Relaxed point defects in ZnCdSeS (Pmc21)

Each is one defect in a periodic cell, named by the atoms that it adds and removes. Nearby atoms may have rearranged, and its site needn't be the most stable one. Unless it was free, the lattice is the bulk crystal's, which may come from another functional.

Cd in place of one S atom (Cd17S15Se16Zn16, charge -1, atomic moments summing to 0.5 μB), relaxed in r2SCAN+rVV10:
64
Lattice="-8.1 0 6.6284 8.1 0 6.6284 0 14.113 0" pbc="T T T"
Cd 0.033 9.457 0.177
Cd 2.049 6.327 2.25
Se -0.028 2.161 2.447
Se -2.061 12.94 2.464
Se 2.029 12.889 2.469
S -0.076 9.693 2.691
S -1.607 5.794 2.784
Zn 2.029 1.084 3.243
Zn -2.027 1.101 3.326
Cd -3.835 4.67 3.256
Zn -4.031 11.782 3.337
Zn -0.043 11.885 3.332
Cd -1.957 8.191 3.485
Cd 2.021 8.585 3.615
Cd 0.619 4.438 3.727
Cd 3.453 4.428 3.736
Se 2.027 1.221 5.746
Se -6.073 1.188 5.809
Se -1.996 1.196 5.782
Se 6.063 1.201 5.781
S -3.985 4.45 5.778
S -6.085 8.323 5.779
Se -4.042 11.915 5.795
Se -0.003 11.94 5.786
Se 4.043 11.944 5.802
S -2.069 8.159 6.019
S 6.107 8.16 6.018
S 2.017 8.241 6.136
S -0.074 4.564 6.197
S 4.131 4.56 6.209
Cd -6.074 5.78 6.275
Zn -4.028 2.306 6.617
Zn 8.093 2.309 6.625
Zn -6.076 13.005 6.639
Zn -2.03 13.029 6.639
Zn 2.016 13.048 6.647
Zn 6.075 13.032 6.637
Zn 0.014 2.307 6.667
Zn 4.048 2.302 6.671
Cd -4.1 9.453 6.803
Cd -0.075 9.496 6.771
Cd 4.11 9.494 6.768
Cd -2.184 5.786 6.902
Cd 2.026 5.793 6.871
Cd 6.242 5.789 6.905
Se -4.014 2.156 9.064
Se 0.03 2.153 9.111
Se 4.039 2.157 9.107
Se -1.992 12.935 9.097
Se 2.03 12.879 9.111
S -0.112 9.568 9.294
S 4.155 9.566 9.289
S -3.982 9.696 9.315
S -2.434 5.791 9.411
S 2.032 5.899 9.414
Cd -0.201 4.672 9.881
Cd 2.021 8.399 9.903
Zn -2.009 1.102 9.95
Zn 2.039 1.064 9.993
Zn -0.011 11.782 9.972
Zn -4.009 11.884 9.972
Cd -2.104 8.192 10.111
S -0.061 4.452 12.404
Se -0.011 11.916 12.423

Cd in place of one S atom (Cd17S15Se16Zn16, charge -3, atomic moments summing to 0.5 μB), relaxed in r2SCAN+rVV10:
64
Lattice="-8.1 0 6.6284 8.1 0 6.6284 0 14.113 0" pbc="T T T"
Cd 0 9.465 0.253
Se 0 2.114 2.412
S -1.911 5.747 2.451
S 1.912 5.747 2.451
Se -2.023 12.88 2.504
Se 2.024 12.88 2.504
S 0 9.552 2.76
Zn 0 4.422 3.288
Zn -2.052 1.074 3.362
Zn 2.052 1.074 3.362
Zn -4.025 11.746 3.397
Zn 4.026 11.746 3.397
Zn 0 11.766 3.378
Cd -3.826 4.563 3.529
Cd 3.827 4.563 3.53
Cd -1.901 8.044 3.668
Cd 1.902 8.044 3.668
Cd 0 6.225 5.105
Se -6.053 1.208 5.788
Se -1.966 1.214 5.788
Se 1.966 1.215 5.788
Se 6.053 1.208 5.788
Cd 0 3.388 5.844
Se 0 11.879 5.834
Se -4.06 11.957 5.85
Se 4.061 11.957 5.85
S -6.098 8.223 6.042
S 6.099 8.223 6.042
S -3.807 4.536 6.056
S 3.807 4.536 6.057
S -2.164 8.173 6.241
S 2.164 8.172 6.241
Zn -3.984 2.309 6.615
Zn 3.985 2.309 6.615
Cd -5.942 5.731 6.571
Cd 5.943 5.731 6.57
Cd 0 9.372 6.746
Zn -6.092 13.047 6.666
Zn 6.092 13.047 6.666
Zn -2.003 13.065 6.658
Zn 2.004 13.066 6.658
Cd -4.119 9.533 6.914
Cd 4.119 9.533 6.914
Cd -1.595 5.522 7.245
Cd 1.595 5.521 7.245
Se 0 2.145 8.994
Se -4.031 2.142 9.091
Se 4.032 2.142 9.091
Se -2.05 12.865 9.137
Se 2.05 12.865 9.137
S 0 9.561 9.321
S -4.205 9.504 9.458
S 4.206 9.504 9.458
S -2.129 5.862 9.711
S 2.13 5.862 9.711
Zn 1.961 1.098 9.95
Zn -1.96 1.098 9.95
Zn 0 11.785 9.969
Cd 0.001 4.483 10.146
Cd -2.064 8.351 10.141
Cd 2.065 8.351 10.141
Se 0 11.908 12.438
S 0 4.483 12.659
Zn 0 2.266 13.254

Cd in place of one Se atom (Cd17S16Se15Zn16, charge +4), relaxed in r2SCAN+rVV10:
64
Lattice="-8.1 0 6.6284 8.1 0 6.6284 0 14.113 0" pbc="T T T"
Cd 0 9.426 0.152
Se 2.034 12.715 2.428
Zn 2.024 0.908 2.484
Se 0.001 2.229 2.609
S -2.31 6.035 2.56
Se -2.01 12.9 2.551
S 0.013 9.541 2.667
S 2.027 5.818 2.769
Cd -0.311 4.904 3.246
Zn -0.025 11.732 3.349
Zn -2.037 1.018 3.443
Cd -2.08 8.431 3.442
Zn 4.084 11.724 3.353
Zn -4.026 11.791 3.391
Cd 2.026 8.314 3.508
Cd -4.126 4.631 3.604
Cd 2.028 3.39 4.277
Se -6.079 1.134 5.836
Se -4.016 11.873 5.82
Se -0.014 11.96 5.79
Se 4.071 11.961 5.797
Se -2.089 1.128 5.884
Se 6.138 1.128 5.886
S 0.139 4.425 5.852
S 3.912 4.425 5.857
S -2.004 8.197 5.935
S 6.059 8.196 5.935
S -6.076 8.151 6.026
S 2.024 8.182 6.004
S -4.009 4.512 6.11
Zn -4.098 2.292 6.648
Zn -6.085 12.855 6.582
Zn -8.055 2.287 6.654
Cd -1.967 5.854 6.684
Cd 6.021 5.853 6.682
Cd -6.076 5.801 6.818
Cd -4.048 9.424 6.777
Cd -0.009 9.474 6.754
Cd 4.06 9.474 6.751
Zn -2.046 12.939 6.754
Zn 6.1 12.937 6.76
Zn -0.522 2.54 6.922
Zn 4.568 2.539 6.928
Cd 2.025 5.886 6.936
Zn 2.029 12.471 6.868
Se -4.054 2.233 9.227
Se -0.038 2.202 9.212
Se 4.085 2.205 9.211
S -1.739 6.036 9.19
Se -2.049 12.905 9.174
Se 2.028 12.905 9.207
S -4.061 9.536 9.29
S 0.048 9.63 9.262
S 4.003 9.632 9.258
S 2.026 5.934 9.398
Cd -3.736 4.905 9.876
Zn 2.024 1.081 9.957
Zn -0.03 11.794 10.003
Zn -2.022 1.021 10.072
Cd -1.971 8.43 10.071
Cd 2.027 8.364 10.149
Cd 0.077 4.63 10.23
Se -0.042 11.866 12.429
S -0.04 4.508 12.734

Cd in place of one Se atom (Cd17S16Se15Zn16, charge -2), relaxed in r2SCAN+rVV10:
64
Lattice="-8.1 0 6.6284 8.1 0 6.6284 0 14.113 0" pbc="T T T"
Cd 0.001 9.47 0.146
Cd 0.005 1.281 2.12
Se -2.019 13.024 2.511
Se 2.018 13.023 2.511
S -1.842 5.832 2.738
S 1.844 5.833 2.738
S 0 9.594 2.669
Zn -3.964 11.796 3.311
Zn 0 11.84 3.253
Zn 3.965 11.796 3.312
Cd -3.994 4.721 3.399
Cd 3.996 4.724 3.4
Cd -2 8.232 3.413
Cd 2.001 8.233 3.412
Zn -2.043 2.099 3.505
Zn 2.045 2.112 3.509
Cd -0.003 3.853 3.523
Se -5.957 1.117 5.672
Se 5.961 1.118 5.673
Se -4.063 11.859 5.785
Se 0 11.88 5.752
Se 4.063 11.86 5.786
Se -2.015 1.153 5.857
Se 2.018 1.151 5.856
S -4.076 4.531 5.944
S 4.078 4.531 5.945
S -6.091 8.12 6.023
S 6.092 8.121 6.023
S -2.026 8.155 5.965
S 2.027 8.155 5.965
S 0.001 4.488 6.094
Zn -4.019 2.306 6.621
Zn 4.021 2.306 6.62
Zn -2.035 12.959 6.62
Zn 2.035 12.958 6.62
Zn 0.003 2.261 6.727
Cd 0.001 9.448 6.739
Zn -6.061 12.998 6.71
Zn 6.062 12.999 6.71
Cd -2.03 5.751 6.78
Cd 2.032 5.751 6.78
Cd -4.049 9.427 6.761
Cd 4.049 9.427 6.762
Cd -6.121 5.7 6.869
Cd 6.124 5.701 6.868
Se -3.877 2.272 9.047
Se 3.879 2.27 9.046
Se -2.043 12.812 9.08
Se 2.043 12.811 9.08
Se 0.001 2.11 9.166
S -2.012 5.948 9.313
S 2.015 5.946 9.313
S -4.066 9.556 9.292
S 0.001 9.565 9.285
S 4.067 9.556 9.293
Zn -2.038 0.993 9.888
Zn 2.04 0.992 9.887
Zn 0 11.781 9.969
Cd 0.001 4.594 10.053
Cd -2.031 8.328 10.132
Cd 2.031 8.326 10.132
Se 0 11.913 12.417
S 0.002 4.399 12.587
Zn 0.002 2.105 13.024

Cd in place of one Se atom (Cd17S16Se15Zn16, charge +1, atomic moments summing to 0.5 μB), relaxed in r2SCAN+rVV10:
64
Lattice="-8.1 0 6.6284 8.1 0 6.6284 0 14.113 0" pbc="T T T"
Cd 0.019 9.495 0.147
Se -0.041 2.254 2.504
Se -2.033 12.939 2.481
Se 2.023 12.897 2.464
S -2.027 5.958 2.673
S 2.03 5.963 2.667
S 0.001 9.61 2.669
Zn 2.021 1.127 2.876
Zn -2.06 1.104 3.336
Zn -4.039 11.814 3.336
Zn -0.028 11.814 3.314
Cd -4.046 4.674 3.456
Cd 0.006 4.722 3.475
Cd 4.053 4.72 3.477
Cd -2.036 8.353 3.458
Cd 2.029 8.353 3.479
Se -6.075 1.225 5.784
Se -2.158 1.192 5.781
Se 6.212 1.203 5.775
Cd 2.032 1.276 5.824
Se -4.064 11.926 5.786
Se -0.04 11.952 5.771
Se 4.065 11.975 5.782
S 0.001 4.53 5.99
S -4.044 4.562 5.98
S 4.069 4.551 5.994
S -6.076 8.211 5.981
S -2.047 8.22 5.975
S 2.024 8.203 5.995
S 6.097 8.233 5.975
Zn -0.233 2.336 6.646
Zn -4.096 2.368 6.647
Zn 4.281 2.352 6.64
Zn -6.082 13.028 6.602
Zn -8.05 2.361 6.656
Cd 4.06 9.481 6.747
Zn -2.072 13.036 6.661
Zn 6.102 13.054 6.666
Cd -6.072 5.823 6.775
Cd -2.022 5.835 6.781
Cd 2.029 5.803 6.811
Cd 6.092 5.849 6.785
Cd -4.066 9.489 6.775
Cd -0.015 9.469 6.753
Zn 2.004 12.7 6.768
Se -0.011 2.236 9.085
Se 4.062 2.235 9.082
Se -4.012 2.251 9.122
Se -2.025 12.933 9.107
Se 2.024 12.956 9.152
S -2.014 5.958 9.298
S 2.03 5.957 9.318
S -4.047 9.615 9.297
S 0.008 9.624 9.273
S 4.047 9.622 9.266
Zn 2.024 1.173 9.943
Zn -4.033 11.82 9.948
Zn -1.99 1.099 9.958
Zn -0.015 11.815 9.974
Cd 0.004 4.678 10.087
Cd -2.011 8.354 10.086
Cd 2.028 8.358 10.095
Se -0.005 11.933 12.417
S 0.001 4.557 12.61

Cd in place of one Se atom (Cd17S16Se15Zn16, charge +3, atomic moments summing to 0.5 μB), relaxed in r2SCAN+rVV10:
64
Lattice="-8.1 0 6.6284 8.1 0 6.6284 0 14.113 0" pbc="T T T"
Cd 0.008 9.452 0.147
Se -0.024 2.218 2.5
Se 2.023 12.817 2.45
Se -2.028 12.9 2.524
S -2.128 5.962 2.628
S 2.027 5.923 2.688
S 0.001 9.58 2.662
Zn 2.025 1.004 2.856
Zn -2.024 1.048 3.346
Cd -0.09 4.76 3.317
Zn -0.021 11.771 3.326
Cd -2.047 8.369 3.443
Zn -4.025 11.782 3.387
Cd -4.076 4.66 3.522
Cd 2.028 8.341 3.459
Cd 2.03 2.733 5.09
Se -2.083 1.14 5.803
Se 6.135 1.135 5.808
Se -6.073 1.164 5.78
Se -4.037 11.896 5.819
Se -0.022 11.964 5.771
Se 4.065 11.97 5.778
S 0.092 4.494 5.91
S 3.962 4.49 5.917
S -4.024 4.516 6.031
S -6.075 8.18 5.998
S -2.015 8.206 5.951
S 2.026 8.233 5.975
S 6.071 8.206 5.951
Zn -8.056 2.299 6.61
Zn -4.091 2.303 6.619
Zn -6.081 12.95 6.602
Zn -2.049 12.966 6.714
Zn 6.095 12.961 6.731
Cd -6.074 5.807 6.781
Cd -2.035 5.863 6.751
Cd 6.091 5.862 6.751
Cd -4.055 9.448 6.776
Cd -0.016 9.487 6.757
Cd 4.07 9.487 6.754
Zn 2.017 12.517 6.83
Zn -0.513 2.523 6.878
Zn 4.567 2.52 6.889
Cd 2.026 5.932 6.9
Se -4.03 2.224 9.129
Se -2.028 12.906 9.141
Se -0.017 2.201 9.165
Se 4.059 2.202 9.167
Se 2.028 12.884 9.179
S -1.92 5.962 9.257
S -4.048 9.586 9.289
S 0.017 9.607 9.27
S 4.036 9.613 9.268
S 2.028 5.942 9.37
Zn 2.019 1.066 9.938
Cd -3.956 4.763 9.949
Zn -4.034 11.78 9.95
Zn -2.038 1.052 9.979
Zn -0.028 11.78 10.002
Cd 0.029 4.659 10.146
Cd -2.003 8.369 10.071
Cd 2.029 8.368 10.125
Se -0.021 11.897 12.433
S -0.023 4.515 12.654

Cd in place of one Se atom (Cd17S16Se15Zn16, charge -1, atomic moments summing to 0.5 μB), loosely relaxed in r2SCAN+rVV10:
64
Lattice="-8.1 0 6.6284 8.1 0 6.6284 0 14.113 0" pbc="T T T"
Cd -0.043 9.458 0.129
Cd 0.043 1.582 2.3
Se -2.165 12.755 2.463
Se 1.897 13.155 2.489
S -1.707 5.673 2.731
S 2.11 6.035 2.674
S -0.041 9.574 2.651
Zn -0.015 11.824 3.249
Zn 3.889 11.932 3.262
Zn -2.136 0.949 3.402
Cd -3.887 4.617 3.443
Cd 4.152 4.762 3.405
Cd -1.969 8.11 3.414
Cd 0.396 4.221 3.451
Cd 2.019 8.396 3.468
Zn 2.127 2.263 3.74
Se -6.02 1.134 5.667
Se 6.016 1.14 5.717
Se -0.031 11.888 5.736
Se 4.016 11.854 5.736
Se -4.095 11.866 5.801
Se -2.061 1.178 5.87
Se 2.027 1.176 5.933
S -2.073 8.15 5.948
S -4.084 4.532 5.966
S -0.043 4.521 6.027
S 4.068 4.517 5.955
S -6.135 8.147 5.977
S 6.034 8.115 6.037
S 1.987 8.168 5.988
Zn -4.098 2.31 6.626
Zn 2.007 12.931 6.6
Zn -2.05 12.971 6.622
Zn -0.013 2.309 6.708
Zn 4.078 2.303 6.67
Cd -0.057 9.449 6.731
Zn -6.109 13 6.68
Zn 6.013 12.988 6.651
Cd -6.123 5.749 6.818
Cd -2.063 5.774 6.803
Cd 2.008 5.754 6.752
Cd -4.098 9.418 6.751
Cd 4.012 9.443 6.785
Cd 6.118 5.702 6.852
Se 0.02 2.148 9.144
Se 4.068 2.177 9.103
Se -3.919 2.287 9.075
Se 2.007 12.81 9.07
Se -2.068 12.873 9.078
S 2.155 5.871 9.278
S -1.901 6.014 9.31
S 4.06 9.412 9.315
S -0.027 9.564 9.27
S -4.078 9.676 9.274
Zn -2.018 1.048 9.92
Zn 2.074 1.018 9.865
Zn -0.042 11.785 9.949
Cd 0.087 4.621 10.023
Zn 3.978 11.637 9.988
Cd 1.966 8.25 10.088
Cd -2.089 8.392 10.151
Se -0.04 11.902 12.407
S 0.007 4.476 12.541
Zn 0.009 2.216 13.104

Zn in place of one S atom (Cd16S15Se16Zn17, charge +2), loosely relaxed in r2SCAN+rVV10:
64
Lattice="-8.1 0 6.6284 8.1 0 6.6284 0 14.113 0" pbc="T T T"
Zn 0.006 2.231 0.015
Cd -0.058 9.534 0.114
Se -2.053 12.946 2.448
Se 2.024 12.86 2.443
Se 0.026 2.156 2.469
S -1.873 5.861 2.716
S -0.129 9.627 2.65
Zn 2.02 1.016 3.326
Zn -2.041 1.113 3.325
Cd 0.255 4.598 3.306
Cd 3.794 4.601 3.309
Zn -0.051 11.873 3.309
Cd -3.891 4.568 3.526
Cd -2.09 8.256 3.482
Cd 2.026 8.948 3.525
Zn 2.021 6.169 4.444
Se -6.075 1.187 5.764
Se -2.014 1.214 5.775
Se 2.02 1.191 5.775
Se 6.06 1.209 5.769
Se -4.036 11.934 5.756
Se 0.022 11.897 5.763
Se 4.035 11.9 5.774
S 2.024 7.984 5.938
S 0.084 4.57 5.967
S 3.966 4.575 5.968
S -2.026 8.152 5.991
S 6.08 8.152 5.992
S -3.987 4.485 6.071
S -6.076 8.235 6.132
Cd -6.075 5.775 6.265
Zn 0.009 2.301 6.621
Zn 4.034 2.306 6.609
Zn -6.071 13.005 6.612
Zn -2.008 13.022 6.605
Zn 2.028 13.021 6.642
Zn 6.065 13.023 6.621
Zn -4.062 2.235 6.659
Cd -3.99 9.526 6.748
Cd -0.022 9.461 6.729
Cd 4.073 9.458 6.727
Cd -1.963 5.784 6.828
Cd 6.016 5.784 6.83
Cd 2.023 5.527 7.289
Se -4.079 2.156 9.104
Se 0.01 2.205 9.078
Se 4.042 2.203 9.068
Se -2.008 12.944 9.064
Se 2.027 12.903 9.088
S -2.178 5.863 9.343
S -3.92 9.63 9.282
S 0.011 9.573 9.253
S 4.04 9.571 9.252
S 2.027 5.914 9.689
Zn -2.004 1.106 9.944
Zn 2.024 1.084 9.937
Zn -0.008 11.814 9.92
Zn 4.051 11.806 9.934
Zn -4.008 11.876 9.947
Cd -1.959 8.257 10.111
Cd -0.158 4.576 10.154
Cd 2.025 8.437 10.211
Se -0.01 11.94 12.374
S -0.063 4.485 12.696

Zn in place of one S atom (Cd16S15Se16Zn17, charge +4), relaxed in r2SCAN+rVV10:
64
Lattice="-8.1 0 6.6284 8.1 0 6.6284 0 14.113 0" pbc="T T T"
Cd 0 9.597 0.157
Se 0 2.111 2.394
Se -2.011 12.878 2.397
Se 2.013 12.879 2.397
S 0.001 9.578 2.64
S -2.106 5.879 2.651
S 2.105 5.878 2.651
Cd -0.001 4.608 2.873
Zn -2.034 1.026 3.249
Zn 2.035 1.027 3.249
Zn 0.002 11.81 3.289
Cd -1.975 8.285 3.413
Cd 1.976 8.285 3.412
Cd -4.099 4.534 3.457
Cd 4.098 4.534 3.457
Se -6.052 1.19 5.725
Se -2.049 1.161 5.709
Se 2.05 1.162 5.709
Se 6.052 1.191 5.725
Se -4.091 11.929 5.678
Se 0.001 11.904 5.723
Se 4.091 11.929 5.678
S -6.128 8.092 5.912
S 6.128 8.094 5.912
S -2.006 8.191 5.943
S 2.006 8.192 5.942
S -3.92 4.438 5.973
S 3.921 4.437 5.973
Cd -4.036 9.535 6.624
Cd 4.036 9.536 6.625
Zn -6.095 13.009 6.588
Zn -2.05 12.953 6.555
Zn 2.051 12.953 6.555
Zn 6.095 13.01 6.588
Zn 0.001 1.702 6.742
Zn -4.041 2.21 6.666
Zn 4.042 2.209 6.667
Cd -5.973 5.63 6.768
Cd 5.974 5.631 6.768
Cd -0.001 9.52 6.762
Cd -2.355 6.021 6.996
Cd 2.355 6.022 6.994
Se -2.012 12.865 9.007
Se 2.013 12.865 9.008
Se -4.041 2.14 9.08
Se 4.043 2.14 9.08
Se 0 2.163 9.093
S -4.187 9.607 9.139
S 4.188 9.606 9.139
S 0.001 9.495 9.297
S -1.849 5.824 9.428
S 1.85 5.824 9.428
Zn -2.046 1.012 9.914
Zn 2.046 1.013 9.914
Zn 0.002 4.385 9.909
Zn -4.055 11.837 9.86
Zn 0 11.776 9.882
Zn 4.056 11.837 9.86
Cd -2.215 8.469 9.97
Cd 2.216 8.468 9.971
Cd -0.001 6.933 11.279
Se 0 11.937 12.317
S 0 4.496 12.376
Zn 0 2.151 13.188

Zn in place of one S atom (Cd16S15Se16Zn17, charge -2), relaxed in r2SCAN+rVV10:
64
Lattice="-8.1 0 6.6284 8.1 0 6.6284 0 14.113 0" pbc="T T T"
Zn 0.012 2.371 0.01
Cd 0.075 9.406 0.181
Zn 1.945 6.393 2.316
Se -0.019 2.283 2.47
Se 2.004 12.91 2.475
Se -2.097 12.996 2.469
S -1.66 5.842 2.697
S -0.16 9.782 2.672
Zn 1.991 1.117 3.232
Cd -3.867 4.709 3.179
Zn -2.015 1.176 3.28
Zn 4.05 11.811 3.331
Zn -0.084 11.943 3.341
Cd 3.381 4.483 3.369
Zn -4.042 11.8 3.367
Cd -1.981 8.217 3.465
Cd 1.767 8.402 3.667
Cd 0.594 4.708 3.797
Se 2.036 1.217 5.735
S -3.797 4.34 5.67
Se -1.95 1.137 5.755
Se -6.066 1.186 5.797
Se 6.095 1.216 5.778
Se -4.047 11.883 5.829
Se 0.007 11.915 5.801
Se 4.056 11.949 5.798
S -6.088 8.162 5.861
S 4.151 4.571 5.975
S -2.08 8.167 6.015
S 6.1 8.171 6.019
S 2.029 8.285 6.2
S -0.041 4.558 6.269
Zn -3.977 2.239 6.585
Zn 4.056 2.362 6.591
Zn -6.079 13.008 6.641
Zn 2.027 13.047 6.636
Zn 6.08 13.045 6.642
Zn 0.022 2.297 6.664
Cd -5.74 5.535 6.709
Zn -2.019 12.993 6.653
Cd 6.245 5.743 6.797
Cd 2.106 5.803 6.792
Cd -4.158 9.401 6.841
Cd -0.087 9.476 6.818
Cd 4.128 9.512 6.805
Cd -2.165 5.793 6.924
Se -4.007 2.096 9.027
Se 4.017 2.182 9.041
Se 0.021 2.161 9.116
Se -2.018 12.897 9.114
Se 2.018 12.882 9.108
S 2.05 5.923 9.33
S -0.134 9.556 9.338
S 4.101 9.589 9.327
S -2.36 5.794 9.424
S -4.148 9.614 9.362
Cd -0.125 4.693 9.946
Zn -1.999 1.084 9.952
Zn 2.032 1.077 9.974
Cd 1.996 8.379 10.012
Zn -0.016 11.774 9.988
Cd -2.179 8.219 10.114
Se -0.011 11.897 12.439
S 0.111 4.514 12.454

Zn in place of one S atom (Cd16S15Se16Zn17, charge -4), loosely relaxed in r2SCAN+rVV10:
64
Lattice="-8.1 0 6.6284 8.1 0 6.6284 0 14.113 0" pbc="T T T"
Zn 0.006 2.382 0.026
Cd 0.067 9.36 0.091
Se -0.055 2.119 2.48
Se -2.096 12.93 2.503
Se 2.029 12.961 2.522
S -0.082 9.751 2.596
S -2.252 5.937 2.659
Cd 2.032 8.342 3.089
Cd -0.014 4.76 3.19
Zn -0.034 11.889 3.35
Zn -2.062 1.102 3.364
Zn 2.031 1.178 3.351
Zn -4.074 11.766 3.366
Zn 4.089 11.898 3.355
Cd -4.221 4.679 3.53
Cd -1.905 8.267 3.49
Zn 2.025 5.998 3.77
Se -6.078 1.179 5.831
Se -2.075 1.17 5.82
Se 2.024 1.206 5.831
Se 6.121 1.165 5.819
Se -4.076 11.888 5.828
Se -0.027 11.939 5.808
Se 4.081 11.94 5.818
S -6.074 8.028 5.934
S -0.178 4.393 5.964
S 4.224 4.391 5.971
S -4.248 4.568 6.02
S -2.008 8.159 6.018
S 6.063 8.16 6.016
S 2.026 8.445 5.958
Cd 2.024 5.787 6.344
Zn 2.026 13.023 6.631
Zn -0.053 2.291 6.701
Zn 4.101 2.29 6.715
Zn -4.062 2.387 6.664
Cd -4.114 9.359 6.717
Zn -6.084 13.02 6.688
Zn -2.056 13.014 6.658
Zn 6.104 13.014 6.675
Cd -2.121 5.69 6.786
Cd 6.171 5.69 6.785
Cd 0 9.467 6.858
Cd 4.053 9.465 6.858
Cd -6.078 5.852 7.846
S 2.024 5.919 8.978
Se -3.987 2.12 9.108
Se -1.961 12.93 9.117
Se 2.022 12.883 9.11
Se 0.039 2.186 9.162
Se 4.013 2.187 9.167
S -3.963 9.76 9.221
S -1.804 5.939 9.288
S -0.032 9.559 9.387
S 4.085 9.563 9.386
Cd -4.038 4.76 9.822
Zn -1.981 1.096 9.989
Zn 2.025 1.051 10.007
Zn 0.01 11.762 9.99
Cd 2.028 8.2 10.06
Cd -2.144 8.271 10.116
Cd 0.166 4.678 10.153
Se 0.015 11.885 12.447
S 0.194 4.564 12.642

Zn in place of one S atom (Cd16S15Se16Zn17, charge +1, atomic moments summing to 0.5 μB), relaxed in r2SCAN+rVV10:
64
Lattice="-8.1 0 6.6284 8.1 0 6.6284 0 14.113 0" pbc="T T T"
Zn 0.01 2.252 0.088
Cd 2.025 8.531 2.412
Se 0.018 2.19 2.539
Se 2.031 12.881 2.47
Se -2.028 12.962 2.466
S -0.162 9.702 2.573
S -1.737 5.808 2.777
Zn 2.031 1.039 3.339
Zn -0.019 11.871 3.348
Zn 4.077 11.868 3.349
Zn -2.044 1.121 3.365
Cd -2.011 8.22 3.433
Cd -3.843 4.599 3.497
Cd 0.468 4.583 3.531
Cd 3.582 4.582 3.533
Zn 2.026 6.67 4.143
Se -4.045 11.982 5.736
Se -6.086 1.19 5.814
Se -2.013 1.215 5.82
Se 2.022 1.184 5.802
Se 6.073 1.212 5.823
Se 0 11.882 5.798
Se 4.045 11.881 5.804
S -4.005 4.473 6.043
S -1.977 8.101 5.96
S 6.029 8.102 5.96
S 0.029 4.525 6.103
S 4.02 4.531 6.105
S 2.023 7.952 6.058
Cd -6.075 5.798 6.164
S -6.076 8.286 6.178
Zn -6.08 13.009 6.646
Zn -2.014 13.029 6.641
Zn 2.023 13.006 6.643
Zn 6.061 13.024 6.637
Zn -4.068 2.242 6.698
Zn 0.014 2.283 6.693
Zn 4.041 2.288 6.671
Cd 0.035 9.415 6.726
Cd 4.015 9.413 6.723
Cd -3.856 9.573 6.654
Cd 7.906 9.575 6.658
Cd -2.016 5.756 6.902
Cd 6.067 5.757 6.903
Cd 2.022 5.636 7.205
Se -4.07 2.197 9.145
Se 0.012 2.177 9.149
Se 4.038 2.191 9.123
Se 2.033 12.898 9.096
Se -2.023 12.963 9.096
S -3.888 9.702 9.196
S -0.016 9.552 9.283
S 4.065 9.552 9.278
S -2.316 5.808 9.404
S 2.025 5.894 9.701
Zn -0.018 11.805 9.898
Zn 4.076 11.802 9.909
Zn -2.024 1.119 9.999
Zn 2.036 1.073 9.991
Cd -0.209 4.598 10.119
Cd -2.042 8.22 10.061
Cd 2.025 8.41 10.177
Se -0.009 11.979 12.35
S -0.047 4.476 12.665

Zn in place of one S atom (Cd16S15Se16Zn17, charge +3, atomic moments summing to 0.6 μB), relaxed in r2SCAN+rVV10:
64
Lattice="-8.1 0 6.6284 8.1 0 6.6284 0 14.113 0" pbc="T T T"
Cd 0 9.543 0.136
Se 0 2.088 2.404
Se -2.022 12.865 2.401
Se 2.023 12.865 2.401
S -2.093 5.881 2.63
S 2.093 5.881 2.63
S 0 9.573 2.629
Cd 0 4.599 2.848
Zn -2.033 1.013 3.26
Zn 2.033 1.013 3.26
Zn 0.001 11.801 3.27
Cd -4.102 4.54 3.4
Cd 4.103 4.54 3.4
Cd -2.003 8.301 3.38
Cd 2.003 8.3 3.38
Se -6.05 1.153 5.735
Se -2.036 1.189 5.723
Se 2.037 1.189 5.723
Se 6.05 1.152 5.735
Se -4.056 11.946 5.693
Se 0.001 11.912 5.707
Se 4.056 11.945 5.693
S -3.977 4.427 5.922
S 3.977 4.427 5.922
S -1.988 8.185 5.907
S 1.988 8.184 5.907
S -6.019 8.161 5.995
S 6.019 8.161 5.995
Zn -6.089 12.974 6.586
Zn -2.025 12.978 6.564
Zn 2.026 12.979 6.564
Zn 6.089 12.974 6.586
Zn -4.058 2.217 6.661
Zn 4.058 2.217 6.661
Cd -6.006 5.667 6.731
Cd 6.007 5.667 6.731
Cd 0.001 9.515 6.737
Cd -3.972 9.555 6.674
Cd 3.973 9.555 6.675
Zn 0 1.74 6.791
Cd -2.376 5.998 6.926
Cd 2.377 5.997 6.926
Se -2.015 12.884 9.017
Se 2.016 12.884 9.017
Se -4.05 2.121 9.076
Se 4.05 2.121 9.076
Se 0 2.221 9.13
S -4.106 9.589 9.193
S 4.106 9.589 9.193
S -1.881 5.807 9.348
S 1.882 5.807 9.348
S 0 9.552 9.253
Zn -2.035 1.026 9.923
Zn 2.035 1.026 9.923
Zn -4.043 11.817 9.877
Zn 0.001 11.791 9.88
Zn 4.044 11.817 9.877
Zn 0 4.474 9.959
Cd -2.135 8.404 10.019
Cd 2.135 8.404 10.019
Cd 0 6.951 11.367
Se 0 11.906 12.323
S 0 4.403 12.422
Zn 0 2.142 13.188
